Relaxed surfaces of TiCuGaGe (Pmmm)

Miller indices refer to the conventional cell with roughly a = 3.9 Å, b = 3.8 Å, c = 3.8 Å. A slab's termination, or an adsorbate's site, needn't be the most stable one. Unless it was free, the lattice is the bulk crystal's, which may come from another functional.

A (111) slab (7 Cu, 7 Ga, 7 Ge and 7 Ti atoms), relaxed in r2SCAN:
28
Lattice="5.3562 0 0 -2.5742 4.8201 0 0 0 28.0544" pbc="T T F"
Ga 1.211 0.87 7.077
Ge 2.612 3.306 7.176
Cu 3.85 0.87 7.3
Ti -0.085 3.277 7.49
Ge -0.108 1.752 9.529
Ga 1.276 4.221 9.544
Cu -1.47 4.261 9.498
Ti 2.564 1.821 9.628
Ge 2.467 0.356 11.801
Ti 5.145 0.355 11.802
Ga -1.476 2.775 11.776
Cu 1.174 2.761 11.813
Ga 1.079 1.287 14.027
Cu 3.757 1.287 14.027
Ti -0.208 3.697 14.027
Ge 2.47 3.697 14.027
Cu -1.589 4.634 16.242
Ge -0.308 2.219 16.253
Ti 2.37 2.22 16.252
Ga 1.06 4.619 16.278
Ti 4.95 0.753 18.426
Ge 2.266 0.822 18.526
Ga -1.692 3.174 18.51
Cu 1.055 3.133 18.556
Ti -0.331 4.117 20.564
Cu 3.664 1.704 20.754
Ge 2.329 4.088 20.879
Ga 0.947 1.704 20.977

A (011) slab (12 Cu, 12 Ga, 12 Ge and 12 Ti atoms), relaxed in r2SCAN:
48
Lattice="5.3562 0 0 0 8.0179 0 0 0 30.7564" pbc="T T F"
Ga 1.172 6.013 7.51
Cu 3.987 6.013 7.569
Ge 2.631 4.021 8.425
Ge 2.631 8.006 8.425
Ti 5.327 4.088 8.854
Ti 5.327 7.939 8.854
Cu 1.49 2.004 9.57
Ga 4.058 2.004 9.855
Cu 1.439 6.013 10.074
Ga 3.958 6.013 10.11
Ti 2.752 0.074 11.345
Ti 2.752 3.935 11.345
Ge 0.082 0.033 11.39
Ge 0.082 3.976 11.39
Ga 1.508 2.004 12.721
Cu 4.178 2.004 12.688
Ga 1.474 6.013 12.676
Cu 4.157 6.013 12.729
Ti 0.213 0.016 14.046
Ti 0.213 3.993 14.046
Ge 2.887 4.041 14.031
Ge 2.887 7.985 14.031
Cu 1.611 6.013 15.343
Cu 1.587 2.004 15.413
Ga 4.244 2.004 15.368
Ga 4.31 6.013 15.388
Ge 0.311 0.033 16.725
Ge 0.311 3.976 16.725
Ti 2.985 4.025 16.711
Ti 2.985 8.002 16.711
Cu 4.397 2.004 18.027
Ga 1.69 6.013 18.035
Ga 1.724 2.004 18.081
Cu 4.375 6.013 18.068
Ge 3.116 4.042 19.367
Ti 0.445 4.083 19.412
Ti 0.445 7.944 19.412
Ge 3.116 7.985 19.367
Ga 4.596 2.004 20.647
Cu 1.758 2.004 20.682
Ga 4.496 6.013 20.902
Cu 1.707 6.013 21.186
Ti 3.227 0.079 21.902
Ti 3.227 3.93 21.902
Ge 0.567 0.012 22.331
Ge 0.567 3.997 22.331
Ga 2.026 2.004 23.247
Cu 4.566 2.004 23.188
